Relaxed structures: Cmc21 MoP2(021) on P41212 MgAs4(100)

7 cells of MoP2(021) on 2 of MgAs4(100), with [51-2] along [010]; the film is strained by +4.3% and −0.9% in the plane and −0.6% along its normal. The learned potential PET-MAD placed the film on the substrate, for up to three pairs of terminations. DFT then relaxed up to 6 Å on each side of the interface, with the rest of the substrate held and the rest of the film rigid, and the same atoms of each slab alone.

The interface (144 As, 36 Mg, 56 Mo and 112 P atoms), relaxed in r2SCAN+rVV10:
348
Lattice="-10.801 0 0 -5.4005 -15.8457 0 0 0 53.76" pbc="T T F"
As -7.638 -2.043 7.366
As -2.237 -2.043 7.366
Mg -9.094 -4.253 7.57
Mg -3.693 -4.253 7.57
As -7.94 -6.456 8.086
As -2.539 -6.456 8.086
As -15.847 -15.626 8.609
As -10.447 -15.626 8.609
As -11.386 -3.358 8.569
As -5.986 -3.358 8.569
As -8.383 -0.866 9.372
As -2.982 -0.866 9.372
Mg -9.628 -7.772 9.63
Mg -4.228 -7.772 9.63
As -10.937 -13.681 9.737
As -5.537 -13.681 9.737
As -7.321 -4.952 9.911
As -1.92 -4.952 9.911
As -11.313 -9.889 10.05
As -5.912 -9.889 10.05
As -10.316 -2.037 10.351
As -4.915 -2.037 10.351
As -14.354 -12.554 10.593
As -8.953 -12.554 10.593
As -10.727 -5.83 10.988
As -5.326 -5.83 10.988
Mg -11.877 -15.803 11.342
Mg -6.476 -15.803 11.342
As -13.034 -8.683 11.259
As -7.634 -8.683 11.259
As -10.424 -11.103 11.954
As -5.023 -11.103 11.954
Mg -9.123 -3.95 11.978
Mg -3.722 -3.95 11.978
As -13.396 -13.866 12.395
As -7.996 -13.866 12.395
As -11.736 -7.173 12.704
As -6.336 -7.173 12.704
As -7.536 -1.96 12.848
As -2.136 -1.96 12.848
As -14.039 -9.904 13.091
As -8.639 -9.904 13.091
As -15.256 -15.1 13.328
As -9.855 -15.1 13.328
As -8.224 -5.942 13.506
As -2.824 -5.942 13.506
As -11.162 -3.215 13.914
As -5.761 -3.215 13.914
Mg -12.435 -11.884 14.034
Mg -7.035 -11.884 14.034
Mg -9.735 -7.923 14.602
Mg -4.334 -7.923 14.602
As -8.461 -0.746 14.722
As -3.061 -0.746 14.722
As -10.925 -13.865 15.13
As -5.524 -13.865 15.13
As -7.155 -4.708 15.307
As -1.754 -4.708 15.307
As -11.339 -9.903 15.544
As -5.939 -9.903 15.544
As -10.263 -1.98 15.792
As -4.862 -1.98 15.792
As -14.447 -12.63 16.029
As -9.047 -12.63 16.029
As -10.677 -5.942 16.206
As -5.277 -5.942 16.206
As -13.141 -8.669 16.614
As -7.74 -8.669 16.614
Mg -6.467 0 16.734
Mg -1.066 0 16.734
Mg -9.167 -3.961 17.302
Mg -3.766 -3.961 17.302
As -10.441 -11.138 17.422
As -5.04 -11.138 17.422
As -13.378 -13.865 17.83
As -7.977 -13.865 17.83
As -11.747 -7.177 18.008
As -6.346 -7.177 18.008
As -7.563 -1.981 18.245
As -2.162 -1.981 18.245
As -14.039 -9.904 18.492
As -8.639 -9.904 18.492
As -15.256 -15.1 18.729
As -9.855 -15.1 18.729
As -8.224 -5.942 18.906
As -2.824 -5.942 18.906
As -11.162 -3.215 19.314
As -5.761 -3.215 19.314
Mg -12.435 -11.884 19.434
Mg -7.035 -11.884 19.434
Mg -9.735 -7.923 20.002
Mg -4.334 -7.923 20.002
As -8.461 -0.746 20.123
As -3.061 -0.746 20.123
As -10.925 -13.865 20.53
As -5.524 -13.865 20.53
As -7.155 -4.708 20.708
As -1.754 -4.708 20.708
As -11.339 -9.903 20.945
As -5.939 -9.903 20.945
As -10.263 -1.98 21.192
As -4.862 -1.98 21.192
As -14.447 -12.63 21.429
As -9.047 -12.63 21.429
As -10.677 -5.942 21.607
As -5.277 -5.942 21.607
As -13.141 -8.669 22.014
As -7.74 -8.669 22.014
Mg -6.467 0 22.135
Mg -1.066 0 22.135
Mg -9.167 -3.961 22.703
Mg -3.766 -3.961 22.703
As -10.441 -11.138 22.823
As -5.04 -11.138 22.823
As -13.378 -13.865 23.231
As -7.977 -13.865 23.231
As -11.747 -7.177 23.408
As -6.346 -7.177 23.408
As -7.563 -1.981 23.645
As -2.162 -1.981 23.645
As -14.039 -9.904 23.892
As -8.639 -9.904 23.892
As -15.256 -15.1 24.129
As -9.855 -15.1 24.129
As -8.224 -5.942 24.307
As -2.824 -5.942 24.307
As -11.162 -3.215 24.715
As -5.761 -3.215 24.715
Mg -12.435 -11.884 24.835
Mg -7.035 -11.884 24.835
Mg -9.735 -7.923 25.403
Mg -4.334 -7.923 25.403
As -8.461 -0.746 25.523
As -3.061 -0.746 25.523
As -10.925 -13.865 25.931
As -5.524 -13.865 25.931
As -7.155 -4.708 26.108
As -1.754 -4.708 26.108
As -11.393 -9.947 26.394
As -6.051 -9.878 26.394
As -10.273 -2.008 26.577
As -4.841 -1.995 26.595
As -14.463 -12.635 26.848
As -9.103 -12.514 26.872
As -10.784 -6.066 26.981
As -5.377 -5.99 27.153
Mg -11.869 -15.842 27.402
As -13.267 -8.713 27.366
As -7.842 -8.622 27.52
Mg -1.066 -0.054 27.457
Mg -9.221 -4.152 27.963
Mg -3.717 -4.038 28.146
As -5.05 -11.106 28.224
As -10.575 -11.148 28.331
As -7.84 -13.779 28.598
As -13.481 -13.919 28.717
As -7.639 -2.006 28.684
As -11.924 -7.27 28.792
As -6.455 -7.215 29.027
As -9.603 -15.319 29.139
As -2.056 -2.063 29.177
As -15.423 -15.197 29.387
As -8.968 -9.658 29.438
As -3.466 -9.686 29.351
As -5.944 -3.227 29.82
As -8.554 -6.18 29.934
As -2.983 -6.061 29.899
As -11.208 -3.766 29.875
Mg -7.11 -11.389 30.039
Mg -12.969 -11.776 30.338
As -8.594 -0.849 30.678
Mg -11.6 -14.926 30.924
As -3.04 -0.712 30.937
Mg -6.461 -14.269 31.105
As -7.576 -4.438 31.273
As -11.968 -5.555 31.419
As -9.604 -2.939 31.482
As -5.342 -1.573 31.493
As -9.839 -12.909 31.553
As -5.057 -11.429 32.049
P -13.377 -13.831 32.494
P -11.283 -11.453 32.523
P -6.367 -7.229 32.548
P -8.853 -9.349 32.63
P -4.131 -4.872 32.621
P -1.826 -2.65 32.704
P -10.366 -0.236 32.752
Mo -8.684 -7.016 33.269
Mo -1.839 -0.232 33.328
Mo -4.872 -13.742 33.388
Mo -13.501 -11.526 33.374
Mo -11.093 -9.208 33.354
Mo -6.382 -4.849 33.413
Mo -4.085 -2.498 33.433
Mo -11.242 -13.835 33.831
Mo -9.003 -11.65 33.816
Mo -6.571 -9.424 33.805
Mo -4.297 -7.111 33.887
Mo -1.995 -4.827 33.873
Mo -10.427 -2.573 33.867
Mo -8.15 -0.279 33.853
P -8.796 -14.177 34.017
P -12.631 -7.361 34.006
P -10.291 -5.13 34.017
P -6.585 -12.009 34.074
P -4.122 -9.616 34.102
P -7.931 -2.84 34.095
P -5.673 -0.539 34.094
P -6.004 -14.975 35.204
P -14.468 -12.734 35.238
P -12.155 -10.423 35.19
P -9.808 -8.185 35.154
P -7.537 -5.994 35.195
P -5.2 -3.654 35.246
P -2.88 -1.361 35.236
P -13.051 -14.344 35.44
P -10.749 -12.059 35.432
P -8.38 -9.803 35.418
P -6.087 -7.567 35.441
P -3.821 -5.305 35.467
P -1.47 -3.011 35.471
P -9.941 -0.726 35.462
P -8.825 -14.174 36.208
P -12.67 -7.372 36.199
P -10.351 -5.131 36.194
P -8.035 -2.853 36.248
P -6.505 -11.912 36.252
P -4.173 -9.639 36.26
P -5.727 -0.572 36.259
Mo -11.154 -14 37.019
Mo -8.837 -11.731 37.008
Mo -6.513 -9.483 37.008
Mo -4.198 -7.217 37.026
Mo -1.879 -4.954 37.019
Mo -10.369 -2.688 37.024
Mo -8.062 -0.418 37.022
Mo -6.691 -14.148 37.479
Mo -4.368 -11.887 37.484
Mo -12.846 -9.615 37.479
Mo -10.534 -7.355 37.459
Mo -8.227 -5.107 37.471
Mo -5.904 -2.831 37.489
Mo -3.592 -0.56 37.484
P -15.036 -14.429 37.801
P -12.713 -12.159 37.801
P -10.395 -9.896 37.793
P -8.089 -7.645 37.8
P -5.775 -5.381 37.802
P -3.45 -3.111 37.804
P -1.138 -0.846 37.803
P -12.217 -15.203 38.915
P -9.903 -12.939 38.915
P -7.588 -10.675 38.915
P -5.274 -8.412 38.915
P -2.959 -6.148 38.915
P -11.446 -3.884 38.915
P -9.131 -1.621 38.915
P -8.486 -14.585 39.112
P -6.171 -12.321 39.112
P -3.857 -10.058 39.112
P -12.343 -7.794 39.112
P -10.029 -5.53 39.112
P -7.714 -3.267 39.112
P -5.4 -1.003 39.112
P -15.075 -14.414 39.958
P -12.76 -12.15 39.958
P -10.446 -9.887 39.958
P -8.131 -7.623 39.958
P -5.817 -5.359 39.958
P -3.502 -3.096 39.958
P -1.188 -0.832 39.958
Mo -6.613 -14.225 40.71
Mo -4.298 -11.961 40.71
Mo -12.785 -9.698 40.71
Mo -10.47 -7.434 40.71
Mo -8.156 -5.17 40.71
Mo -5.841 -2.907 40.71
Mo -3.527 -0.643 40.71
Mo -12.931 -14.402 41.175
Mo -10.617 -12.138 41.175
Mo -8.302 -9.874 41.175
Mo -5.988 -7.611 41.175
Mo -3.673 -5.347 41.175
Mo -1.359 -3.083 41.175
Mo -9.845 -0.82 41.175
P -10.485 -14.662 41.499
P -8.171 -12.399 41.499
P -5.856 -10.135 41.499
P -3.542 -7.871 41.499
P -12.028 -5.608 41.499
P -9.714 -3.344 41.499
P -7.399 -1.08 41.499
P -7.661 -15.459 42.604
P -5.347 -13.195 42.604
P -13.833 -10.932 42.604
P -11.519 -8.668 42.604
P -9.204 -6.404 42.604
P -6.89 -4.141 42.604
P -4.575 -1.877 42.604
P -14.738 -14.829 42.852
P -12.424 -12.565 42.852
P -10.109 -10.301 42.852
P -7.795 -8.037 42.852
P -5.48 -5.774 42.852
P -3.166 -3.51 42.852
P -0.851 -1.247 42.852
P -10.531 -14.636 43.643
P -8.216 -12.372 43.643
P -5.902 -10.108 43.643
P -3.587 -7.845 43.643
P -12.074 -5.581 43.643
P -9.759 -3.317 43.643
P -7.445 -1.054 43.643
Mo -12.867 -14.457 44.443
Mo -10.552 -12.193 44.443
Mo -8.238 -9.929 44.443
Mo -5.923 -7.666 44.443
Mo -3.608 -5.402 44.443
Mo -1.294 -3.138 44.443
Mo -9.78 -0.875 44.443
Mo -8.377 -14.632 44.841
Mo -6.063 -12.368 44.841
Mo -3.748 -10.104 44.841
Mo -12.235 -7.841 44.841
Mo -9.92 -5.577 44.841
Mo -7.605 -3.313 44.841
Mo -5.291 -1.05 44.841
P -5.968 -14.845 45.084
P -14.454 -12.581 45.084
P -12.14 -10.317 45.084
P -9.825 -8.054 45.084
P -7.511 -5.79 45.084
P -5.196 -3.526 45.084
P -2.882 -1.263 45.084
P -10.375 -14.915 46.263
P -8.06 -12.652 46.263
P -5.746 -10.388 46.263
P -3.431 -8.124 46.263
P -11.918 -5.861 46.263
P -9.603 -3.597 46.263
P -7.289 -1.333 46.263
P -14.081 -15.541 46.41
P -11.766 -13.277 46.41
P -9.452 -11.014 46.41
P -7.137 -8.75 46.41
P -4.823 -6.487 46.41
P -2.508 -4.223 46.41
P -10.995 -1.959 46.41

The strained slab of Cmc21 MoP2(021) alone (56 Mo and 112 P atoms), relaxed in r2SCAN+rVV10:
168
Lattice="-10.801 0 0 -5.4005 -15.8457 0 0 0 26.88" pbc="T T F"
P -13.424 -13.968 6.522
P -11.109 -11.704 6.522
P -8.794 -9.44 6.522
P -6.48 -7.177 6.522
P -4.165 -4.913 6.522
P -1.851 -2.649 6.522
P -10.338 -0.386 6.522
Mo -4.889 -13.89 7.315
Mo -13.376 -11.627 7.315
Mo -11.061 -9.363 7.315
Mo -8.747 -7.099 7.315
Mo -6.432 -4.836 7.315
Mo -4.118 -2.572 7.315
Mo -1.803 -0.308 7.315
Mo -11.272 -13.939 7.793
Mo -8.957 -11.675 7.793
Mo -6.643 -9.411 7.793
Mo -4.328 -7.148 7.793
Mo -2.014 -4.884 7.793
Mo -10.5 -2.62 7.793
Mo -8.186 -0.357 7.793
P -8.771 -14.229 7.864
P -6.456 -11.966 7.864
P -4.142 -9.702 7.864
P -12.628 -7.438 7.864
P -10.314 -5.175 7.864
P -7.999 -2.911 7.864
P -5.685 -0.647 7.864
P -6.005 -15.048 9.12
P -14.491 -12.785 9.12
P -12.177 -10.521 9.12
P -9.862 -8.257 9.12
P -7.548 -5.994 9.12
P -5.233 -3.73 9.12
P -2.919 -1.466 9.12
P -13.079 -14.387 9.352
P -10.765 -12.123 9.352
P -8.45 -9.859 9.352
P -6.136 -7.596 9.352
P -3.821 -5.332 9.352
P -1.507 -3.068 9.352
P -9.993 -0.805 9.352
P -8.84 -14.225 10.061
P -6.526 -11.962 10.061
P -4.211 -9.698 10.061
P -12.698 -7.434 10.061
P -10.383 -5.171 10.061
P -8.069 -2.907 10.061
P -5.754 -0.643 10.061
Mo -11.167 -14.063 10.887
Mo -8.853 -11.799 10.887
Mo -6.538 -9.535 10.887
Mo -4.224 -7.271 10.887
Mo -1.909 -5.008 10.887
Mo -10.396 -2.744 10.887
Mo -8.081 -0.481 10.887
Mo -6.716 -14.198 11.354
Mo -4.401 -11.935 11.354
Mo -12.888 -9.671 11.354
Mo -10.573 -7.407 11.354
Mo -8.259 -5.144 11.354
Mo -5.944 -2.88 11.354
Mo -3.63 -0.616 11.354
P -15.063 -14.479 11.68
P -12.749 -12.215 11.68
P -10.434 -9.952 11.68
P -8.12 -7.688 11.68
P -5.805 -5.424 11.68
P -3.491 -3.161 11.68
P -1.176 -0.897 11.68
P -12.249 -15.255 12.789
P -9.935 -12.991 12.789
P -7.62 -10.727 12.789
P -5.306 -8.464 12.789
P -2.991 -6.2 12.789
P -11.478 -3.936 12.789
P -9.163 -1.673 12.789
P -8.518 -14.637 12.986
P -6.203 -12.373 12.986
P -3.889 -10.109 12.986
P -12.375 -7.846 12.986
P -10.061 -5.582 12.986
P -7.746 -3.318 12.986
P -5.432 -1.055 12.986
P -15.106 -14.466 13.832
P -12.792 -12.202 13.832
P -10.477 -9.938 13.832
P -8.163 -7.675 13.832
P -5.848 -5.411 13.832
P -3.534 -3.147 13.832
P -1.219 -0.884 13.832
Mo -6.644 -14.277 14.583
Mo -4.33 -12.013 14.583
Mo -12.816 -9.749 14.583
Mo -10.502 -7.486 14.583
Mo -8.187 -5.222 14.583
Mo -5.873 -2.958 14.583
Mo -3.558 -0.695 14.583
Mo -12.963 -14.454 15.049
Mo -10.649 -12.19 15.049
Mo -8.334 -9.926 15.049
Mo -6.02 -7.663 15.049
Mo -3.705 -5.399 15.049
Mo -1.391 -3.135 15.049
Mo -9.877 -0.872 15.049
P -10.517 -14.714 15.373
P -8.202 -12.45 15.373
P -5.888 -10.187 15.373
P -3.573 -7.923 15.373
P -12.06 -5.659 15.373
P -9.745 -3.396 15.373
P -7.431 -1.132 15.373
P -7.693 -15.511 16.477
P -5.379 -13.247 16.477
P -13.865 -10.983 16.477
P -11.551 -8.72 16.477
P -9.236 -6.456 16.477
P -6.922 -4.192 16.477
P -4.607 -1.929 16.477
P -14.77 -14.88 16.726
P -12.455 -12.617 16.726
P -10.141 -10.353 16.726
P -7.826 -8.089 16.726
P -5.512 -5.825 16.726
P -3.197 -3.562 16.726
P -0.883 -1.298 16.726
P -10.562 -14.687 17.517
P -8.248 -12.424 17.517
P -5.933 -10.16 17.517
P -3.619 -7.896 17.517
P -12.105 -5.633 17.517
P -9.791 -3.369 17.517
P -7.476 -1.105 17.517
Mo -12.898 -14.508 18.317
Mo -10.584 -12.245 18.317
Mo -8.269 -9.981 18.317
Mo -5.955 -7.717 18.317
Mo -3.64 -5.454 18.317
Mo -1.326 -3.19 18.317
Mo -9.812 -0.926 18.317
Mo -8.409 -14.683 18.715
Mo -6.094 -12.42 18.715
Mo -3.78 -10.156 18.715
Mo -12.266 -7.892 18.715
Mo -9.952 -5.629 18.715
Mo -7.637 -3.365 18.715
Mo -5.323 -1.101 18.715
P -6 -14.896 18.957
P -14.486 -12.633 18.957
P -12.171 -10.369 18.957
P -9.857 -8.105 18.957
P -7.543 -5.842 18.957
P -5.228 -3.578 18.957
P -2.913 -1.314 18.957
P -10.406 -14.967 20.137
P -8.092 -12.703 20.137
P -5.777 -10.44 20.137
P -3.463 -8.176 20.137
P -11.949 -5.912 20.137
P -9.635 -3.649 20.137
P -7.32 -1.385 20.137
P -14.113 -15.593 20.284
P -11.798 -13.329 20.284
P -9.483 -11.066 20.284
P -7.169 -8.802 20.284
P -4.854 -6.538 20.284
P -2.54 -4.275 20.284
P -11.027 -2.011 20.284

The interface (144 As, 36 Mg, 56 Mo and 112 P atoms), relaxed in r2SCAN+rVV10:
348
Lattice="-10.801 0 0 -5.4005 -15.8457 0 0 0 53.76" pbc="T T F"
As -13.469 -13.335 6.845
As -8.069 -13.335 6.845
Mg -11.98 -15.441 6.924
Mg -6.579 -15.441 6.924
As -7.58 -1.991 7.333
As -2.18 -1.991 7.333
As -14.997 -14.845 7.883
As -9.597 -14.845 7.883
As -11.202 -3.263 8.413
As -5.802 -3.263 8.413
Mg -12.536 -12.036 8.948
Mg -7.136 -12.036 8.948
As -8.399 -0.723 9.237
As -2.998 -0.723 9.237
As -10.861 -13.893 9.723
As -5.461 -13.893 9.723
As -7.161 -4.624 9.899
As -1.76 -4.624 9.899
As -11.331 -9.862 10.015
As -5.93 -9.862 10.015
As -10.203 -1.982 10.237
As -4.802 -1.982 10.237
As -14.494 -12.624 10.683
As -9.093 -12.624 10.683
As -10.765 -5.875 10.68
As -5.365 -5.875 10.68
As -13.175 -8.65 11.06
As -7.775 -8.65 11.06
Mg -6.434 -0.062 11.212
Mg -1.033 -0.062 11.212
Mg -9.114 -3.938 11.76
Mg -3.714 -3.938 11.76
As -10.506 -11.085 11.94
As -5.106 -11.085 11.94
As -13.354 -13.896 12.38
As -7.954 -13.896 12.38
As -11.749 -7.168 12.467
As -6.348 -7.168 12.467
As -7.545 -1.983 12.742
As -2.144 -1.983 12.742
As -14.039 -9.904 12.974
As -8.639 -9.904 12.974
As -15.256 -15.1 13.211
As -9.855 -15.1 13.211
As -8.224 -5.942 13.388
As -2.824 -5.942 13.388
As -11.162 -3.215 13.796
As -5.761 -3.215 13.796
Mg -12.435 -11.884 13.916
Mg -7.035 -11.884 13.916
Mg -9.735 -7.923 14.484
Mg -4.334 -7.923 14.484
As -8.461 -0.746 14.605
As -3.061 -0.746 14.605
As -10.925 -13.865 15.012
As -5.524 -13.865 15.012
As -7.155 -4.708 15.19
As -1.754 -4.708 15.19
As -11.339 -9.903 15.427
As -5.939 -9.903 15.427
As -10.263 -1.98 15.674
As -4.862 -1.98 15.674
As -14.447 -12.63 15.911
As -9.047 -12.63 15.911
As -10.677 -5.942 16.089
As -5.277 -5.942 16.089
As -13.141 -8.669 16.496
As -7.74 -8.669 16.496
Mg -6.467 0 16.617
Mg -1.066 0 16.617
Mg -9.167 -3.961 17.185
Mg -3.766 -3.961 17.185
As -10.441 -11.138 17.305
As -5.04 -11.138 17.305
As -13.378 -13.865 17.713
As -7.977 -13.865 17.713
As -11.747 -7.177 17.89
As -6.346 -7.177 17.89
As -7.563 -1.981 18.127
As -2.162 -1.981 18.127
As -14.039 -9.904 18.374
As -8.639 -9.904 18.374
As -15.256 -15.1 18.611
As -9.855 -15.1 18.611
As -8.224 -5.942 18.789
As -2.824 -5.942 18.789
As -11.162 -3.215 19.197
As -5.761 -3.215 19.197
Mg -12.435 -11.884 19.317
Mg -7.035 -11.884 19.317
Mg -9.735 -7.923 19.885
Mg -4.334 -7.923 19.885
As -8.461 -0.746 20.005
As -3.061 -0.746 20.005
As -10.925 -13.865 20.413
As -5.524 -13.865 20.413
As -7.155 -4.708 20.59
As -1.754 -4.708 20.59
As -11.339 -9.903 20.827
As -5.939 -9.903 20.827
As -10.263 -1.98 21.075
As -4.862 -1.98 21.075
As -14.447 -12.63 21.312
As -9.047 -12.63 21.312
As -10.677 -5.942 21.489
As -5.277 -5.942 21.489
As -13.141 -8.669 21.897
As -7.74 -8.669 21.897
Mg -6.467 0 22.017
Mg -1.066 0 22.017
Mg -9.167 -3.961 22.585
Mg -3.766 -3.961 22.585
As -10.441 -11.138 22.705
As -5.04 -11.138 22.705
As -13.378 -13.865 23.113
As -7.977 -13.865 23.113
As -11.747 -7.177 23.291
As -6.346 -7.177 23.291
As -7.563 -1.981 23.528
As -2.162 -1.981 23.528
As -14.039 -9.904 23.775
As -8.639 -9.904 23.775
As -15.256 -15.1 24.012
As -9.855 -15.1 24.012
As -8.224 -5.942 24.189
As -2.824 -5.942 24.189
As -11.162 -3.215 24.597
As -5.761 -3.215 24.597
Mg -12.435 -11.884 24.718
Mg -7.035 -11.884 24.718
Mg -9.735 -7.923 25.285
Mg -4.334 -7.923 25.285
As -8.461 -0.746 25.406
As -3.061 -0.746 25.406
As -10.925 -13.865 25.813
As -5.524 -13.865 25.813
As -7.155 -4.708 25.991
As -1.754 -4.708 25.991
As -5.883 -9.939 26.236
As -11.321 -9.901 26.315
As -4.839 -1.981 26.481
As -10.299 -1.937 26.46
As -14.449 -12.602 26.7
As -9.033 -12.651 26.762
As -5.256 -5.921 26.839
As -10.669 -5.919 26.918
As -7.841 -8.86 27.185
Mg -6.528 -15.748 27.393
As -13.158 -8.684 27.364
Mg -11.377 -15.68 27.754
Mg -9.121 -3.86 27.877
Mg -3.687 -3.927 27.949
As -10.443 -11.204 28.193
As -5.03 -11.178 28.163
As -6.487 -7.254 28.411
As -7.945 -13.768 28.64
As -13.391 -13.723 28.619
As -11.746 -7.129 28.722
As -2.169 -1.836 28.924
As -7.532 -1.717 28.954
As -8.475 -10.107 29.174
As -13.917 -10.033 29.23
As -15.171 -14.977 29.377
As -8.231 -5.925 29.43
As -2.703 -5.742 29.759
As -5.792 -3.192 29.769
As -11.033 -2.95 29.843
As -9.8 -14.632 29.908
Mg -4.466 -7.92 30.027
Mg -9.613 -8.046 30.326
As -3.232 -0.73 30.811
As -6.201 -5.455 30.935
As -8.29 -0.316 30.915
As -1.456 -4.213 31.56
Mg -8.632 -4.274 31.659
As -9.821 -1.976 31.748
As -5.317 -1.762 31.68
As -10.522 -6.211 32.081
Mg -2.407 -6.608 32.307
As -4.611 -8.184 32.642
P -11.463 -10.02 32.987
P -9.03 -7.992 33.018
P -5.362 -14.571 33.055
P -13.836 -12.361 33.078
P -2.249 -1.028 33.106
P -6.848 -5.522 33.174
P -4.548 -3.358 33.153
Mo -13.863 -14.691 33.817
Mo -2.271 -3.391 33.827
Mo -11.569 -12.339 33.86
Mo -9.245 -10.18 33.916
Mo -6.818 -7.916 33.895
Mo -4.568 -5.715 33.932
Mo -10.798 -1.072 33.874
Mo -5.184 -12.379 34.346
Mo -13.714 -10.007 34.283
Mo -11.295 -7.728 34.307
Mo -9.075 -5.559 34.315
Mo -7.497 -14.571 34.355
Mo -6.704 -3.277 34.409
Mo -4.436 -1.027 34.369
P -9.99 -14.296 34.467
P -7.667 -12.058 34.495
P -6.892 -0.726 34.525
P -5.404 -9.879 34.605
P -11.485 -5.212 34.634
P -9.194 -2.984 34.552
P -2.947 -7.513 34.695
P -15.04 -15.733 35.697
P -12.765 -13.489 35.664
P -10.49 -11.213 35.708
P -8.132 -9.002 35.721
P -3.477 -4.455 35.726
P -1.183 -2.183 35.702
P -5.831 -6.723 35.756
P -5.684 -14.164 35.939
P -14.184 -11.87 35.915
P -11.883 -9.584 35.888
P -9.523 -7.345 35.926
P -2.603 -0.559 35.925
P -7.229 -5.084 35.961
P -4.886 -2.832 35.971
P -9.919 -14.297 36.669
P -7.607 -12.054 36.693
P -9.139 -2.988 36.729
P -6.835 -0.715 36.705
P -5.301 -9.797 36.762
P -2.953 -7.497 36.838
P -11.453 -5.231 36.775
Mo -7.591 -14.476 37.502
Mo -5.274 -12.213 37.514
Mo -13.758 -9.949 37.498
Mo -11.422 -7.684 37.522
Mo -9.116 -5.414 37.519
Mo -6.806 -3.15 37.515
Mo -4.501 -0.885 37.505
Mo -12.047 -14.327 37.958
Mo -9.74 -12.066 37.964
Mo -7.426 -9.807 37.987
Mo -5.112 -7.542 37.995
Mo -2.79 -5.264 37.998
Mo -11.276 -3.004 37.98
Mo -8.955 -0.743 37.972
P -14.495 -14.044 38.293
P -12.189 -11.791 38.292
P -9.878 -9.53 38.293
P -7.567 -7.265 38.302
P -5.245 -4.987 38.302
P -2.925 -2.709 38.302
P -0.61 -0.458 38.293
P -8.825 -15.538 39.412
P -6.51 -13.274 39.412
P -4.196 -11.011 39.412
P -12.682 -8.747 39.412
P -10.368 -6.483 39.412
P -8.053 -4.22 39.412
P -5.739 -1.956 39.412
P -10.242 -13.892 39.609
P -7.927 -11.628 39.609
P -5.613 -9.365 39.609
P -3.298 -7.101 39.609
P -11.785 -4.837 39.609
P -9.47 -2.574 39.609
P -7.156 -0.31 39.609
P -14.454 -14.063 40.455
P -12.139 -11.8 40.455
P -9.825 -9.536 40.455
P -7.511 -7.272 40.455
P -5.196 -5.008 40.455
P -2.881 -2.745 40.455
P -0.567 -0.481 40.455
Mo -12.115 -14.252 41.207
Mo -9.801 -11.988 41.207
Mo -7.486 -9.725 41.207
Mo -5.172 -7.461 41.207
Mo -2.857 -5.197 41.207
Mo -11.344 -2.934 41.207
Mo -9.029 -0.67 41.207
Mo -5.796 -14.075 41.672
Mo -14.283 -11.812 41.672
Mo -11.968 -9.548 41.672
Mo -9.654 -7.284 41.672
Mo -7.339 -5.021 41.672
Mo -5.025 -2.757 41.672
Mo -2.71 -0.493 41.672
P -8.243 -13.815 41.996
P -5.928 -11.551 41.996
P -3.614 -9.288 41.996
P -12.1 -7.024 41.996
P -9.786 -4.76 41.996
P -7.471 -2.497 41.996
P -5.157 -0.233 41.996
P -13.381 -15.282 43.101
P -11.066 -13.018 43.101
P -8.752 -10.754 43.101
P -6.437 -8.491 43.101
P -4.123 -6.227 43.101
P -1.808 -3.963 43.101
P -10.295 -1.7 43.101
P -14.791 -13.649 43.349
P -12.476 -11.385 43.349
P -10.162 -9.121 43.349
P -7.847 -6.858 43.349
P -5.533 -4.594 43.349
P -3.218 -2.33 43.349
P -0.904 -0.067 43.349
P -8.197 -13.841 44.14
P -5.883 -11.578 44.14
P -3.568 -9.314 44.14
P -12.055 -7.05 44.14
P -9.74 -4.787 44.14
P -7.426 -2.523 44.14
P -5.111 -0.259 44.14
Mo -5.861 -14.02 44.94
Mo -14.348 -11.757 44.94
Mo -12.033 -9.493 44.94
Mo -9.719 -7.229 44.94
Mo -7.404 -4.966 44.94
Mo -5.09 -2.702 44.94
Mo -2.775 -0.438 44.94
Mo -10.351 -13.845 45.338
Mo -8.036 -11.582 45.338
Mo -5.722 -9.318 45.338
Mo -3.407 -7.054 45.338
Mo -11.894 -4.791 45.338
Mo -9.579 -2.527 45.338
Mo -7.265 -0.263 45.338
P -12.76 -13.632 45.581
P -10.445 -11.369 45.581
P -8.131 -9.105 45.581
P -5.816 -6.841 45.581
P -3.502 -4.578 45.581
P -1.187 -2.314 45.581
P -9.674 -0.05 45.581
P -10.668 -15.825 46.76
P -8.353 -13.562 46.76
P -6.039 -11.298 46.76
P -3.724 -9.035 46.76
P -12.211 -6.771 46.76
P -9.896 -4.507 46.76
P -7.582 -2.244 46.76
P -6.961 -15.2 46.907
P -4.647 -12.936 46.907
P -13.133 -10.672 46.907
P -10.819 -8.409 46.907
P -8.504 -6.145 46.907
P -6.19 -3.881 46.907
P -3.875 -1.618 46.907
